Relaxed structures: P63/mmc Nb2AlC(0001) on Pm-3m KZnF3(100)

12 cells of Nb2AlC(0001) on 6 of KZnF3(100), with [11-20] along [012]; the film is strained by +2.4% and −4.3% in the plane and +1.0% along its normal. The learned potential PET-MAD placed the film on the substrate, for up to three pairs of terminations. DFT then relaxed up to 6 Å on each side of the interface, with the rest of the substrate held and the rest of the film rigid, and the same atoms of each slab alone.

The interface (24 Al, 24 C, 90 F, 30 K, 48 Nb and 30 Zn atoms), relaxed in r2SCAN+rVV10:
246
Lattice="4.0344 8.0688 0 -8.0688 8.0688 0 0 0 46.08" pbc="T T F"
F -2.022 6.05 6.973
F 2.012 6.05 6.973
F -6.057 10.085 6.973
F -2.022 10.085 6.973
F 2.012 10.085 6.973
F -2.022 14.119 6.973
K -0.003 4.032 7.141
K -4.037 8.067 7.141
K -0.003 8.067 7.141
K 4.032 8.067 7.141
K -4.037 12.101 7.141
K -0.003 12.101 7.141
F -0.003 2.014 9.009
F -2.021 4.034 9.009
F 2.014 4.034 9.009
F -4.037 6.049 9.009
F -0.003 6.049 9.009
Zn -2.021 6.051 8.966
Zn 2.014 6.051 8.966
F -6.055 8.069 9.009
F -2.021 8.069 9.009
F 2.014 8.069 9.009
Zn -6.055 10.085 8.966
F -4.037 10.083 9.009
Zn -2.021 10.085 8.966
F -0.003 10.083 9.009
Zn 2.013 10.085 8.966
F -2.021 12.103 9.009
F -4.037 14.118 9.009
Zn -2.021 14.12 8.966
K -0.002 4.031 11.032
F -2.018 6.05 10.996
F 2.016 6.05 10.996
K -4.036 8.065 11.032
K -0.002 8.065 11.032
K 4.033 8.065 11.032
F -6.053 10.085 10.996
F -2.018 10.085 10.996
F 2.016 10.085 10.996
K -4.036 12.099 11.032
K -0.002 12.099 11.032
F -2.018 14.119 10.996
Zn -2.017 2.017 13.011
F 0 2.017 13.011
F -2.017 4.034 13.011
F 2.017 4.034 13.011
Zn -6.052 6.052 13.011
F -4.034 6.052 13.011
Zn -2.017 6.052 13.011
F 0 6.052 13.011
Zn 2.017 6.052 13.011
F -6.052 8.069 13.011
F -2.017 8.069 13.011
F 2.017 8.069 13.011
Zn -6.052 10.086 13.011
F -4.034 10.086 13.011
Zn -2.017 10.086 13.011
F 0 10.086 13.011
F -2.017 12.103 13.011
F -4.034 14.12 13.011
K 0 0 15.028
F -2.017 2.017 15.028
K -4.034 4.034 15.028
K 0 4.034 15.028
F -6.052 6.052 15.028
F -2.017 6.052 15.028
F 2.017 6.052 15.028
K -4.034 8.069 15.028
K 0 8.069 15.028
F -6.052 10.086 15.028
F -2.017 10.086 15.028
K -4.034 12.103 15.028
Zn -2.017 2.017 17.046
F 0 2.017 17.046
F -2.017 4.034 17.046
F 2.017 4.034 17.046
Zn -6.052 6.052 17.046
F -4.034 6.052 17.046
Zn -2.017 6.052 17.046
F 0 6.052 17.046
Zn 2.017 6.052 17.046
F -6.052 8.069 17.046
F -2.017 8.069 17.046
F 2.017 8.069 17.046
Zn -6.052 10.086 17.046
F -4.034 10.086 17.046
Zn -2.017 10.086 17.046
F 0 10.086 17.046
F -2.017 12.103 17.046
F -4.034 14.12 17.046
K 0 0 19.063
F -2.017 2.017 19.063
K -4.034 4.034 19.063
K 0 4.034 19.063
F -6.052 6.052 19.063
F -2.017 6.052 19.063
F 2.017 6.052 19.063
K -4.034 8.069 19.063
K 0 8.069 19.063
F -6.052 10.086 19.063
F -2.017 10.086 19.063
K -4.034 12.103 19.063
F -0.006 2.012 21.026
F -2.032 4.007 20.988
F 2.004 4.042 20.988
F -4.049 6.085 21.046
F 0.047 6.095 21.032
Zn -6.077 10.102 21.047
F -4.046 10.134 21.015
F -1.95 12.098 20.986
F -4.054 14.106 20.988
Zn 2.038 6.033 21.06
Zn -6.036 6.061 21.112
F -6.094 8.101 21.118
F -2.049 8.085 21.087
F 0.05 9.981 21.135
Zn -1.976 10.07 21.094
Zn 2.035 10.065 21.086
Zn -2.043 6.078 21.154
F 2.068 8.035 21.203
K -0.027 4.104 22.759
K -3.912 12.091 22.813
K 0.066 11.988 22.95
K -4.231 8.465 22.987
F -1.777 5.795 23.085
F -6.118 10.326 23.096
F -2.027 10.333 23.099
F -2.384 14.088 23.077
K -4.116 15.963 23.119
F -1.79 2.09 23.173
K 0.226 7.809 23.201
F 2.082 5.736 23.252
F -4.166 6.195 23.904
F -2.056 8.096 24.183
Zn -6.734 10.494 25.006
Zn -1.387 2.335 25.102
Zn -5.738 6.051 25.125
F -6.602 8.481 25.096
Zn -1.763 9.834 25.103
Zn 2.255 5.059 25.156
Zn -2.771 6.556 25.159
F 0.279 9.425 25.203
F -4.39 11.589 25.208
F -1.646 11.949 25.163
F -2.949 3.704 25.264
F -3.875 14.15 25.266
F 2.653 8.22 25.391
F -4.34 9.141 25.701
F -0.861 4.864 25.765
F 0.196 7.089 25.983
Nb 0.362 3.591 27.136
Nb -5.955 8.776 27.193
Nb -2.692 3.567 27.332
Nb -0.053 8.919 27.291
Nb -4.731 11.587 27.317
Nb -1.682 11.559 27.346
Nb -1.301 6.208 27.375
Nb -3.038 8.858 27.352
Nb 3.04 8.903 27.355
Nb -3.374 14.269 27.371
Nb -4.315 6.2 27.494
Nb 1.61 6.219 27.477
C 0.492 1.74 28.45
C -4.604 9.819 28.522
C 1.477 9.826 28.513
C -3.228 12.491 28.534
C -4.251 4.407 28.595
C -1.233 4.426 28.566
C 1.816 4.411 28.562
C -5.936 7.11 28.593
C -2.85 7.12 28.647
C 3.148 7.114 28.573
C -1.55 9.807 28.592
C 0.095 7.192 28.66
Nb -1.058 2.664 29.782
Nb -7.47 8.039 29.81
Nb -6.153 10.705 29.791
Nb -3.132 10.717 29.837
Nb -0.077 10.71 29.836
Nb -2.754 5.326 29.881
Nb 0.269 5.336 29.871
Nb -4.459 8.045 29.857
Nb -1.43 8.045 29.906
Nb 1.599 8.07 29.857
Nb -4.795 13.403 29.854
Nb -1.784 13.393 29.857
Al -2.604 3.566 32.1
Al 0.422 3.566 32.1
Al -4.285 6.256 32.1
Al -1.259 6.256 32.1
Al 1.767 6.256 32.1
Al -5.966 8.945 32.1
Al -2.94 8.945 32.1
Al 0.086 8.945 32.1
Al 3.111 8.945 32.1
Al -4.621 11.635 32.1
Al -1.595 11.635 32.1
Al -3.276 14.325 32.1
Nb -1.049 2.664 34.351
Nb -2.73 5.353 34.351
Nb 0.295 5.353 34.351
Nb -7.437 8.043 34.351
Nb -4.411 8.043 34.351
Nb -1.386 8.043 34.351
Nb 1.64 8.043 34.351
Nb -6.092 10.732 34.351
Nb -3.067 10.732 34.351
Nb -0.041 10.732 34.351
Nb -4.748 13.422 34.351
Nb -1.722 13.422 34.351
C 0.502 1.758 35.617
C -4.204 4.448 35.617
C -1.179 4.448 35.617
C 1.847 4.448 35.617
C -5.885 7.137 35.617
C -2.86 7.137 35.617
C 0.166 7.137 35.617
C 3.192 7.137 35.617
C -4.541 9.827 35.617
C -1.515 9.827 35.617
C 1.511 9.827 35.617
C -3.196 12.517 35.617
Nb -2.649 3.543 36.865
Nb 0.376 3.543 36.865
Nb -4.33 6.233 36.865
Nb -1.305 6.233 36.865
Nb 1.721 6.233 36.865
Nb -6.011 8.922 36.865
Nb -2.986 8.922 36.865
Nb 0.04 8.922 36.865
Nb 3.066 8.922 36.865
Nb -4.667 11.612 36.865
Nb -1.641 11.612 36.865
Nb -3.322 14.302 36.865
Al -1.1 2.644 39.102
Al -2.781 5.334 39.102
Al 0.245 5.334 39.102
Al -7.488 8.023 39.102
Al -4.462 8.023 39.102
Al -1.436 8.023 39.102
Al 1.589 8.023 39.102
Al -6.143 10.713 39.102
Al -3.117 10.713 39.102
Al -0.092 10.713 39.102
Al -4.798 13.403 39.102
Al -1.773 13.403 39.102

The strained slab of P63/mmc Nb2AlC(0001) alone (24 Al, 24 C and 48 Nb atoms), relaxed in r2SCAN+rVV10:
96
Lattice="4.0344 8.0688 0 -8.0688 8.0688 0 0 0 25.6" pbc="T T F"
Nb -2.887 3.859 6.922
Nb 0.138 3.858 6.923
Nb -4.568 6.548 6.923
Nb -1.543 6.548 6.923
Nb 1.483 6.548 6.923
Nb -6.249 9.238 6.922
Nb -3.224 9.238 6.922
Nb -0.198 9.238 6.923
Nb 2.828 9.238 6.923
Nb -4.905 11.927 6.922
Nb -1.879 11.927 6.922
Nb -3.56 14.617 6.922
C 0.263 2.075 8.119
C -4.443 4.765 8.119
C -1.418 4.765 8.119
C 1.608 4.765 8.119
C -6.124 7.455 8.119
C -3.099 7.455 8.119
C -0.073 7.455 8.119
C 2.953 7.455 8.119
C -4.78 10.144 8.119
C -1.754 10.144 8.119
C 1.272 10.144 8.119
C -3.435 12.834 8.119
Nb -1.29 2.981 9.393
Nb -2.971 5.67 9.393
Nb 0.055 5.67 9.393
Nb -7.678 8.36 9.393
Nb -4.652 8.36 9.393
Nb -1.627 8.36 9.393
Nb 1.399 8.36 9.393
Nb -6.333 11.049 9.393
Nb -3.308 11.049 9.393
Nb -0.282 11.05 9.393
Nb -4.989 13.739 9.393
Nb -1.963 13.739 9.393
Al -1.132 1.204 11.658
Al -2.813 3.893 11.658
Al 0.212 3.893 11.658
Al -4.494 6.583 11.658
Al -1.469 6.583 11.658
Al 1.557 6.583 11.658
Al -6.175 9.273 11.658
Al -3.15 9.273 11.658
Al -0.124 9.273 11.658
Al -4.831 11.962 11.658
Al -1.805 11.962 11.658
Al -3.486 14.652 11.658
Nb -1.259 2.991 13.909
Nb -2.94 5.681 13.909
Nb 0.086 5.681 13.909
Nb -7.647 8.37 13.909
Nb -4.621 8.37 13.909
Nb -1.595 8.37 13.909
Nb 1.431 8.37 13.909
Nb -6.302 11.06 13.909
Nb -3.276 11.06 13.909
Nb -0.25 11.06 13.909
Nb -4.957 13.749 13.909
Nb -1.931 13.749 13.909
C 0.293 2.086 15.175
C -4.414 4.775 15.175
C -1.388 4.775 15.175
C 1.638 4.775 15.175
C -6.095 7.465 15.175
C -3.069 7.465 15.175
C -0.043 7.465 15.175
C 2.982 7.465 15.175
C -4.75 10.154 15.175
C -1.724 10.154 15.175
C 1.301 10.154 15.175
C -3.405 12.844 15.175
Nb -1.178 1.181 16.424
Nb -2.859 3.871 16.424
Nb 0.167 3.871 16.424
Nb -4.54 6.56 16.424
Nb -1.514 6.56 16.424
Nb 1.512 6.56 16.424
Nb -6.221 9.25 16.424
Nb -3.195 9.25 16.424
Nb -0.169 9.25 16.424
Nb -4.876 11.939 16.424
Nb -1.85 11.939 16.424
Nb -3.531 14.629 16.424
Al -1.31 2.972 18.66
Al -2.991 5.661 18.66
Al 0.035 5.661 18.66
Al -7.698 8.351 18.66
Al -4.672 8.351 18.66
Al -1.646 8.351 18.66
Al 1.38 8.351 18.66
Al -6.353 11.04 18.66
Al -3.327 11.04 18.66
Al -0.301 11.04 18.66
Al -5.008 13.73 18.66
Al -1.982 13.73 18.66

The interface (24 Al, 24 C, 90 F, 30 K, 48 Nb and 30 Zn atoms), relaxed in r2SCAN+rVV10:
246
Lattice="4.0344 8.0688 0 -8.0688 8.0688 0 0 0 46.08" pbc="T T F"
F -2.022 6.05 6.962
F 2.012 6.05 6.962
F -6.057 10.085 6.962
F -2.022 10.085 6.962
F 2.012 10.085 6.962
F -2.022 14.119 6.962
K -0.003 4.032 7.13
K -4.037 8.067 7.13
K -0.003 8.067 7.13
K 4.032 8.067 7.13
K -4.037 12.101 7.13
K -0.003 12.101 7.13
F -0.003 2.014 8.998
F -2.021 4.034 8.998
F 2.014 4.034 8.998
F -4.037 6.049 8.998
F -0.003 6.049 8.998
Zn -2.021 6.051 8.955
Zn 2.014 6.051 8.955
F -6.055 8.069 8.998
F -2.021 8.069 8.998
F 2.014 8.069 8.998
Zn -6.055 10.085 8.955
F -4.037 10.083 8.998
Zn -2.021 10.085 8.955
F -0.003 10.083 8.998
Zn 2.013 10.085 8.955
F -2.021 12.103 8.998
F -4.037 14.118 8.998
Zn -2.021 14.12 8.955
K -0.002 4.031 11.02
F -2.018 6.05 10.984
F 2.016 6.05 10.984
K -4.036 8.065 11.02
K -0.002 8.065 11.02
K 4.033 8.065 11.02
F -6.053 10.085 10.984
F -2.018 10.085 10.984
F 2.016 10.085 10.984
K -4.036 12.099 11.02
K -0.002 12.099 11.02
F -2.018 14.119 10.984
Zn -2.017 2.017 13
F 0 2.017 13
F -2.017 4.034 13
F 2.017 4.034 13
Zn -6.052 6.052 13
F -4.034 6.052 13
Zn -2.017 6.052 13
F 0 6.052 13
Zn 2.017 6.052 13
F -6.052 8.069 13
F -2.017 8.069 13
F 2.017 8.069 13
Zn -6.052 10.086 13
F -4.034 10.086 13
Zn -2.017 10.086 13
F 0 10.086 13
F -2.017 12.103 13
F -4.034 14.12 13
K 0 0 15.017
F -2.017 2.017 15.017
K -4.034 4.034 15.017
K 0 4.034 15.017
F -6.052 6.052 15.017
F -2.017 6.052 15.017
F 2.017 6.052 15.017
K -4.034 8.069 15.017
K 0 8.069 15.017
F -6.052 10.086 15.017
F -2.017 10.086 15.017
K -4.034 12.103 15.017
Zn -2.017 2.017 17.034
F 0 2.017 17.034
F -2.017 4.034 17.034
F 2.017 4.034 17.034
Zn -6.052 6.052 17.034
F -4.034 6.052 17.034
Zn -2.017 6.052 17.034
F 0 6.052 17.034
Zn 2.017 6.052 17.034
F -6.052 8.069 17.034
F -2.017 8.069 17.034
F 2.017 8.069 17.034
Zn -6.052 10.086 17.034
F -4.034 10.086 17.034
Zn -2.017 10.086 17.034
F 0 10.086 17.034
F -2.017 12.103 17.034
F -4.034 14.12 17.034
K 0 0 19.052
F -2.017 2.017 19.052
K -4.034 4.034 19.052
K 0 4.034 19.052
F -6.052 6.052 19.052
F -2.017 6.052 19.052
F 2.017 6.052 19.052
K -4.034 8.069 19.052
K 0 8.069 19.052
F -6.052 10.086 19.052
F -2.017 10.086 19.052
K -4.034 12.103 19.052
F 1.959 4.015 20.912
F -2.024 4.03 20.988
Zn 2.024 6.002 21.022
F 0.012 6.072 21.011
F -0.024 10.054 20.973
F -4.011 10.172 21.038
F -1.968 12.11 20.998
F -4.037 14.078 20.979
F -0.02 1.983 21.102
Zn -2.016 6.036 21.13
F -4.028 6.089 21.116
F 2.026 8.047 21.06
F -6.019 8.086 21.063
F -2.051 8.085 21.084
Zn -6.053 10.119 21.099
Zn -2.009 10.123 21.067
Zn 1.992 10.097 21.099
Zn -2.01 14.103 21.114
K -0.013 8.068 22.742
K -3.99 15.995 22.744
K -4.045 8.354 22.881
K -0.002 3.966 22.955
K -4.074 4.088 22.98
F 2.07 5.605 23.043
F 1.636 10.293 23.113
F -5.884 10.387 23.141
F -2.294 13.88 23.139
F -1.709 5.771 23.152
F -1.948 10.371 23.199
K -3.958 12.012 23.182
F 2.012 7.958 24.138
F -0.137 1.869 24.235
F -4.011 6.244 24.155
F -1.945 8.077 24.222
F -6.107 8.101 24.29
Zn 2.058 6.199 24.864
Zn -2.292 6.334 25.103
Zn -5.691 6.375 25.131
Zn -6.47 9.804 25.149
Zn -1.729 9.777 25.147
Zn 2.128 9.762 25.05
F -3.778 4.041 25.743
F -3.988 9.56 25.659
F -2.917 12.191 25.719
F -5.822 12.461 25.679
F -0.665 4.226 25.764
F 0.411 6.714 25.785
F -4.334 14.795 25.779
Al -4.197 9.46 27.41
Al 1.883 9.559 27.45
Al -5.861 12.101 27.442
Al -0.834 4.132 27.476
Al -3.827 4.17 27.459
Al -5.462 6.747 27.521
Al -2.473 6.776 27.497
Al 0.458 6.884 27.537
Al -7.098 9.586 27.509
Al -1.126 9.558 27.466
Al -2.794 12.224 27.452
Al -4.393 14.95 27.541
Nb 2.055 5.918 29.611
Nb -4.339 11.276 29.6
Nb -2.313 3.231 29.655
Nb 0.715 3.231 29.675
Nb -3.979 5.907 29.719
Nb -0.96 5.913 29.692
Nb -5.657 8.587 29.691
Nb -2.646 8.598 29.663
Nb 0.373 8.625 29.659
Nb 3.419 8.623 29.667
Nb -1.31 11.301 29.652
Nb -2.98 13.976 29.695
C -0.754 2.319 30.928
C -2.427 4.998 30.946
C 0.603 5.011 30.918
C -7.141 7.691 30.931
C -4.108 7.688 30.944
C -1.087 7.699 30.924
C 1.941 7.691 30.9
C -5.793 10.383 30.919
C -2.774 10.384 30.904
C 0.254 10.389 30.922
C -4.463 13.06 30.896
C -1.428 13.065 30.941
Nb -3.899 4.088 32.187
Nb -0.865 4.091 32.188
Nb -5.58 6.78 32.2
Nb -2.546 6.785 32.203
Nb 0.478 6.785 32.178
Nb -7.258 9.469 32.188
Nb -4.234 9.472 32.183
Nb -1.216 9.47 32.178
Nb 1.816 9.467 32.174
Nb -5.915 12.161 32.173
Nb -2.906 12.153 32.17
Nb -4.58 14.847 32.173
Al -2.39 3.169 34.44
Al 0.636 3.169 34.44
Al -4.071 5.859 34.44
Al -1.045 5.859 34.44
Al 1.98 5.859 34.44
Al -5.752 8.549 34.44
Al -2.726 8.549 34.44
Al 0.299 8.549 34.44
Al 3.325 8.549 34.44
Al -4.407 11.238 34.44
Al -1.382 11.238 34.44
Al -3.063 13.928 34.44
Nb -3.936 4.077 36.69
Nb -0.911 4.077 36.69
Nb -5.617 6.767 36.69
Nb -2.592 6.767 36.69
Nb 0.434 6.767 36.69
Nb -7.298 9.456 36.69
Nb -4.273 9.456 36.69
Nb -1.247 9.456 36.69
Nb 1.779 9.456 36.69
Nb -5.954 12.146 36.69
Nb -2.928 12.146 36.69
Nb -4.609 14.835 36.69
C -0.781 2.292 37.975
C -2.462 4.981 37.975
C 0.564 4.981 37.975
C -7.169 7.671 37.975
C -4.143 7.671 37.975
C -1.117 7.671 37.975
C 1.909 7.671 37.975
C -5.824 10.361 37.975
C -2.798 10.361 37.975
C 0.228 10.361 37.975
C -4.479 13.05 37.975
C -1.453 13.05 37.975
Nb -2.332 3.197 39.158
Nb 0.694 3.197 39.158
Nb -4.012 5.886 39.158
Nb -0.987 5.886 39.158
Nb 2.039 5.886 39.158
Nb -5.694 8.576 39.158
Nb -2.668 8.576 39.158
Nb 0.358 8.576 39.158
Nb 3.384 8.576 39.158
Nb -4.349 11.266 39.158
Nb -1.323 11.266 39.158
Nb -3.004 13.955 39.158

The strained slab of P63/mmc Nb2AlC(0001) alone (24 Al, 24 C and 48 Nb atoms), relaxed in r2SCAN+rVV10:
96
Lattice="4.0344 8.0688 0 -8.0688 8.0688 0 0 0 25.6" pbc="T T F"
Al -3.816 4.131 6.937
Al -0.79 4.132 6.937
Al -5.497 6.821 6.937
Al -2.471 6.821 6.937
Al 0.555 6.821 6.937
Al -7.178 9.511 6.937
Al -4.152 9.511 6.937
Al -1.126 9.51 6.937
Al 1.899 9.511 6.937
Al -5.833 12.2 6.937
Al -2.808 12.201 6.937
Al -4.489 14.89 6.937
Nb -2.285 3.228 9.171
Nb 0.74 3.228 9.171
Nb -3.966 5.918 9.171
Nb -0.94 5.918 9.171
Nb 2.085 5.918 9.171
Nb -5.647 8.608 9.171
Nb -2.621 8.608 9.171
Nb 0.404 8.608 9.171
Nb 3.43 8.608 9.171
Nb -4.303 11.297 9.171
Nb -1.277 11.297 9.171
Nb -2.958 13.987 9.171
C -0.735 2.311 10.432
C -2.416 5.001 10.432
C 0.609 5.001 10.432
C -7.123 7.691 10.432
C -4.097 7.691 10.432
C -1.072 7.691 10.432
C 1.954 7.691 10.432
C -5.778 10.38 10.432
C -2.753 10.38 10.432
C 0.273 10.38 10.432
C -4.434 13.07 10.432
C -1.408 13.07 10.432
Nb -3.888 4.089 11.69
Nb -0.862 4.089 11.69
Nb -5.569 6.778 11.69
Nb -2.543 6.778 11.69
Nb 0.482 6.778 11.69
Nb -7.25 9.468 11.69
Nb -4.224 9.468 11.69
Nb -1.199 9.468 11.69
Nb 1.827 9.468 11.69
Nb -5.905 12.157 11.69
Nb -2.879 12.158 11.69
Nb -4.56 14.847 11.69
Al -2.358 3.179 13.941
Al 0.668 3.179 13.941
Al -4.039 5.869 13.941
Al -1.013 5.869 13.941
Al 2.013 5.869 13.941
Al -5.72 8.559 13.941
Al -2.694 8.559 13.941
Al 0.332 8.559 13.941
Al 3.358 8.559 13.941
Al -4.375 11.248 13.941
Al -1.349 11.248 13.941
Al -3.03 13.938 13.941
Nb -3.904 4.087 16.19
Nb -0.878 4.087 16.19
Nb -5.585 6.777 16.19
Nb -2.559 6.777 16.19
Nb 0.467 6.777 16.19
Nb -7.266 9.466 16.19
Nb -4.24 9.466 16.19
Nb -1.214 9.466 16.19
Nb 1.811 9.466 16.19
Nb -5.921 12.156 16.19
Nb -2.895 12.156 16.19
Nb -4.576 14.845 16.19
C -0.748 2.302 17.476
C -2.429 4.992 17.476
C 0.596 4.992 17.476
C -7.136 7.681 17.476
C -4.11 7.681 17.476
C -1.085 7.681 17.476
C 1.941 7.681 17.476
C -5.791 10.371 17.476
C -2.766 10.371 17.476
C 0.26 10.371 17.476
C -4.447 13.06 17.476
C -1.421 13.06 17.476
Nb -2.299 3.207 18.658
Nb 0.727 3.207 18.658
Nb -3.98 5.896 18.658
Nb -0.954 5.896 18.658
Nb 2.071 5.896 18.658
Nb -5.661 8.586 18.658
Nb -2.635 8.586 18.658
Nb 0.39 8.586 18.658
Nb 3.416 8.586 18.658
Nb -4.316 11.276 18.658
Nb -1.291 11.276 18.658
Nb -2.971 13.965 18.658
